Relaxed point defects in NaBiBa2Te (P4/nmm)

Each is one defect in a periodic cell, named by the atoms that it adds and removes. Nearby atoms may have rearranged, and its site needn't be the most stable one. Unless it was free, the lattice is the bulk crystal's, which may come from another functional.

One Te vacancy (Ba24Bi12Na12Te11), relaxed in r2SCAN+rVV10:
59
Lattice="5.0305 -10.061 0 20.1219 -10.061 0 -5.0305 15.0915 15.5562" pbc="T T T"
Na 23.901 -18.865 0.001
Na 13.833 -13.836 0.006
Na 11.306 -11.323 0.001
Na 16.362 -11.323 0.001
Na 8.794 -8.811 0.005
Na 13.837 -8.794 -0.001
Na 6.279 -6.289 0.006
Na 11.324 -6.283 0.001
Bi 16.357 -13.834 2.103
Bi 21.381 -13.833 2.15
Bi 6.287 -8.81 2.129
Bi 11.316 -8.803 2.103
Bi 16.351 -8.796 2.093
Bi 6.279 -3.772 2.102
Ba 13.835 -11.317 2.759
Ba 18.869 -11.315 2.783
Ba 3.773 -6.291 2.781
Ba 8.799 -6.291 2.775
Ba 13.838 -6.285 2.772
Ba 3.765 -1.257 2.786
Ba 16.346 -8.801 5.928
Ba 6.288 -3.771 5.923
Ba 11.319 -3.773 5.925
Ba 16.347 -3.774 5.935
Ba 6.29 1.257 5.927
Ba 1.257 1.258 6.021
Te 8.805 -1.259 6.145
Te 18.869 -11.308 6.174
Te 8.795 -6.296 6.167
Te 13.831 -6.288 6.155
Te 18.872 -6.295 6.17
Te 3.767 -1.25 6.173
Te 11.318 -3.772 9.406
Te 16.343 -3.772 9.414
Te 6.284 1.256 9.409
Te 11.322 1.26 9.408
Te 1.265 6.287 9.402
Ba 13.83 -6.291 9.634
Ba 18.839 -6.261 9.647
Ba 3.8 -1.286 9.648
Ba 8.807 -1.254 9.627
Ba 13.824 -1.265 9.65
Ba 3.784 3.78 9.645
Ba 16.35 1.257 12.573
Ba 16.348 -3.773 12.798
Ba 6.293 1.255 12.793
Ba 11.314 1.26 12.792
Ba 1.261 6.287 12.785
Ba 6.287 6.288 12.791
Bi 13.842 -1.246 13.424
Bi 3.763 3.762 13.422
Bi 13.844 3.767 13.431
Bi -1.263 8.809 13.431
Bi 8.802 3.775 13.458
Bi 3.773 8.799 13.456
Na 16.353 -1.212 15.531
Na 13.879 1.261 15.532
Na -1.301 11.318 15.533
Na -3.774 13.792 15.535
